Relaxed surfaces of Nb2Rh5 (Cmmm)

Miller indices refer to the conventional cell with roughly a = 3.9 Å, b = 27.6 Å, c = 3.9 Å. A slab's termination, or an adsorbate's site, needn't be the most stable one. Unless it was free, the lattice is the bulk crystal's, which may come from another functional.

A (171) slab (20 Nb and 50 Rh atoms), relaxed in r2SCAN:
70
Lattice="5.463 0 0 1.2998 16.7519 0 0 0 23.9592" pbc="T T F"
Rh 0.058 0.012 7.505
Rh 1.435 2.438 7.477
Rh 4.15 2.438 7.477
Nb 5.497 4.682 7.533
Rh 2.793 4.84 7.511
Rh 2.706 14.407 7.516
Rh 5.46 14.408 7.521
Nb 2.784 0.016 7.618
Rh 1.214 7.138 7.641
Rh 2.713 9.655 7.572
Rh 5.418 9.652 7.578
Rh 4.085 12.006 7.553
Nb 1.34 12.051 7.643
Nb 3.977 7.375 7.665
Nb 2.791 3.133 9.501
Nb 1.354 15.212 9.56
Rh 1.409 0.876 9.723
Rh 4.157 0.869 9.729
Rh 5.508 3.289 9.717
Nb 4.088 10.48 9.662
Rh 2.722 12.853 9.747
Rh 4.084 15.233 9.728
Rh 4.129 5.692 9.761
Rh 2.731 8.091 9.787
Rh 5.447 8.087 9.782
Rh 1.359 10.478 9.764
Rh 5.448 12.849 9.751
Nb 1.395 5.825 9.884
Nb 5.532 1.583 11.927
Rh 2.795 1.728 11.934
Rh 2.718 16.055 11.931
Rh 5.455 16.05 11.942
Rh 1.368 4.112 12.025
Nb 4.094 4.257 12.032
Rh 2.745 6.538 12.028
Rh 5.471 6.542 12.017
Nb 1.354 8.948 12.002
Rh 4.106 8.922 12.009
Rh 2.732 11.296 11.98
Rh 5.463 11.296 11.98
Nb 4.109 13.644 11.957
Rh 1.357 13.67 11.951
Nb 2.768 0.015 14.075
Rh 0.034 0.149 14.198
Rh 4.118 2.552 14.242
Rh 2.754 4.964 14.236
Rh 5.469 4.972 14.23
Rh 1.379 7.36 14.231
Rh 2.741 9.739 14.212
Rh 5.478 9.743 14.208
Rh 4.104 12.114 14.195
Rh 2.732 14.501 14.173
Rh 5.479 14.505 14.177
Nb 1.375 12.112 14.297
Nb 4.109 7.381 14.399
Nb 1.373 2.708 14.458
Nb 1.379 5.825 16.341
Nb 4.123 10.542 16.316
Nb 1.486 15.218 16.294
Rh 4.249 15.454 16.319
Rh 1.37 1 16.448
Nb 4.129 1.159 16.427
Rh 2.757 8.185 16.443
Rh 5.466 8.184 16.438
Rh 1.378 10.587 16.407
Rh 2.75 12.937 16.388
Rh 5.508 12.941 16.382
Rh 2.728 3.403 16.483
Rh 5.476 3.402 16.482
Rh 4.105 5.829 16.454

A (151) slab (20 Nb and 50 Rh atoms), relaxed in r2SCAN:
70
Lattice="5.463 0 0 -1.4128 15.3578 0 0 0 26.8249" pbc="T T F"
Nb -0.227 5.084 7.677
Rh 2.452 5.299 7.687
Rh 1.335 2.893 7.887
Rh 4.037 2.922 7.856
Rh -0.013 0.53 8.223
Nb 2.691 0.537 8.334
Rh -0.047 13.568 8.565
Rh 2.712 13.572 8.574
Rh 1.365 11.218 8.932
Nb 4.09 11.281 9.008
Rh 2.771 8.914 9.239
Rh 0.043 8.907 9.254
Rh 4.192 6.523 9.525
Nb 1.433 6.679 9.598
Nb 2.692 3.885 9.807
Rh -0.039 4.057 9.98
Rh 1.349 1.685 10.316
Rh 4.099 1.67 10.303
Nb 4.07 14.639 10.492
Rh 1.342 14.68 10.65
Rh 0 12.337 10.996
Rh 2.729 12.336 10.995
Nb 1.389 9.979 11.221
Rh 4.115 9.988 11.319
Rh 0.041 7.635 11.675
Rh 2.774 7.628 11.673
Rh 1.417 5.266 11.974
Nb 4.144 5.403 12.047
Nb -0.019 2.66 12.379
Rh 2.715 2.822 12.389
Rh 1.393 0.448 12.732
Rh 4.12 0.433 12.73
Nb 1.359 13.428 13.09
Rh 4.098 13.452 13.064
Rh 0.019 11.107 13.412
Rh 2.75 11.107 13.412
Nb 4.141 8.786 13.735
Rh 1.402 8.763 13.761
Rh 0.057 6.409 14.093
Rh 2.794 6.423 14.095
Rh 4.198 4.034 14.436
Nb 1.47 4.196 14.446
Nb 2.77 1.453 14.778
Rh 0.033 1.59 14.851
Rh -0.004 14.58 15.15
Rh 2.726 14.586 15.152
Rh 1.385 12.226 15.506
Nb 4.111 12.235 15.604
Rh 0.038 9.877 15.829
Rh 2.772 9.878 15.83
Rh 4.159 7.534 16.175
Nb 1.431 7.575 16.333
Rh 0.101 5.172 16.509
Rh 2.814 5.186 16.522
Rh 1.49 2.799 16.845
Nb 4.221 2.972 17.018
Nb 0.018 0.177 17.227
Rh 2.721 0.334 17.3
Rh -0.006 13.307 17.57
Rh 2.729 13.3 17.586
Nb 1.411 10.933 17.816
Rh 4.135 10.996 17.893
Rh 0.085 8.646 18.26
Rh 2.789 8.642 18.251
Nb 4.223 6.319 18.491
Rh 1.463 6.326 18.602
Rh 0.116 3.964 18.938
Rh 2.876 3.934 18.969
Rh 4.462 1.557 19.138
Nb 1.677 1.773 19.148

A (010) slab (4 Nb and 10 Rh atoms), relaxed in r2SCAN:
14
Lattice="3.8496 0 0 0 3.8762 0 0 0 26.5241" pbc="T T F"
Rh 1.925 0 7.459
Nb 0 1.938 7.572
Rh 0 0 9.36
Rh 1.925 1.938 9.36
Rh 1.925 0 11.324
Nb 0 1.938 11.344
Rh 0 0 13.262
Rh 1.925 1.938 13.262
Rh 1.925 0 15.2
Nb 0 1.938 15.18
Rh 0 0 17.165
Rh 1.925 1.938 17.164
Nb 0 1.938 18.952
Rh 1.925 0 19.065

A (131) slab (32 Nb and 80 Rh atoms), relaxed in r2SCAN:
112
Lattice="5.463 0 0 2.675 28.7067 0 0 0 25.2512" pbc="T T F"
Rh 4.07 28.319 7.566
Rh 6.766 28.318 7.571
Nb 5.248 5.462 7.986
Rh 2.463 5.659 7.975
Nb 6.596 19.888 8.007
Rh 3.804 20.09 7.988
Rh 1.396 11.691 8.177
Rh 2.715 26.094 8.245
Nb 4.123 11.672 8.31
Nb 5.438 26.223 8.317
Rh 4.055 3.344 8.54
Rh 5.388 17.77 8.525
Rh 1.351 3.316 8.572
Rh 2.689 17.732 8.555
Rh 2.779 9.484 8.847
Rh 5.523 9.493 8.863
Rh 4.118 23.893 8.927
Rh 6.849 23.898 8.943
Nb 2.712 1.051 9.277
Rh 6.794 15.463 9.293
Rh 5.458 1.103 9.375
Nb 4.041 15.498 9.37
Rh 4.212 7.211 9.536
Nb 1.447 7.335 9.643
Rh 5.543 21.606 9.584
Nb 2.779 21.761 9.678
Rh 2.747 13.245 9.862
Rh 5.46 13.228 9.871
Rh 4.066 27.564 10.098
Rh 6.804 27.555 10.1
Nb 2.701 4.621 10.304
Nb 4.029 19.016 10.297
Rh 5.434 4.842 10.412
Rh 6.764 19.232 10.432
Nb 1.396 10.933 10.609
Rh 4.119 10.961 10.695
Nb 2.732 25.269 10.699
Rh 5.456 25.309 10.807
Rh 2.69 16.935 11.15
Rh 5.437 16.926 11.143
Rh 1.359 2.576 11.205
Rh 4.108 2.566 11.212
Rh 2.783 8.679 11.484
Rh 5.514 8.695 11.48
Rh 4.122 23.048 11.558
Rh 6.844 23.065 11.558
Rh 4.096 14.637 11.816
Nb 6.82 14.614 11.774
Rh 2.755 0.303 11.924
Nb 5.476 0.319 11.892
Rh 1.423 6.379 12.197
Nb 4.161 6.546 12.169
Rh 2.769 20.748 12.226
Nb 5.499 20.9 12.179
Rh 2.762 12.398 12.577
Rh 5.472 12.398 12.575
Rh 4.076 26.764 12.674
Rh 6.829 26.763 12.677
Rh 4.07 18.414 13.025
Nb 5.465 3.909 13.082
Rh 2.74 4.076 13.055
Nb 6.802 18.261 13.072
Rh 1.408 10.152 13.328
Nb 4.15 10.136 13.359
Rh 2.742 24.525 13.435
Nb 5.481 24.547 13.477
Rh 2.716 16.113 13.694
Rh 5.457 16.096 13.693
Rh 1.38 1.776 13.767
Rh 4.112 1.76 13.771
Rh 2.804 7.879 14.046
Rh 5.518 7.888 14.039
Rh 4.148 22.226 14.101
Rh 6.864 22.236 14.108
Rh 1.382 13.853 14.444
Nb 4.106 13.892 14.552
Rh 2.719 28.2 14.556
Nb 5.442 28.229 14.642
Rh 4.192 5.613 14.839
Rh 5.537 19.929 14.819
Nb 1.463 5.834 14.948
Nb 2.81 20.146 14.955
Rh 2.772 11.598 15.153
Rh 5.497 11.606 15.151
Rh 4.091 25.917 15.389
Rh 6.841 25.933 15.381
Nb 2.716 3.12 15.608
Nb 4.059 17.4 15.573
Rh 5.415 3.244 15.715
Rh 6.758 17.555 15.667
Rh 4.168 9.352 15.876
Nb 2.797 23.664 15.881
Nb 1.451 9.404 15.974
Rh 5.507 23.699 15.958
Rh 2.721 15.269 16.324
Rh 5.452 15.263 16.308
Rh 1.384 0.971 16.404
Rh 4.103 0.962 16.388
Rh 2.812 7.139 16.68
Rh 5.571 7.111 16.712
Rh 4.149 21.429 16.697
Rh 6.913 21.392 16.727
Nb 1.4 12.938 16.935
Nb 2.715 27.49 16.941
Rh 4.123 13.068 17.006
Rh 5.442 27.471 17.074
Nb 5.705 19.274 17.244
Rh 1.7 4.796 17.276
Nb 4.378 4.993 17.265
Rh 3.034 19.072 17.264
Rh 2.768 10.843 17.685
Rh 5.535 10.844 17.68
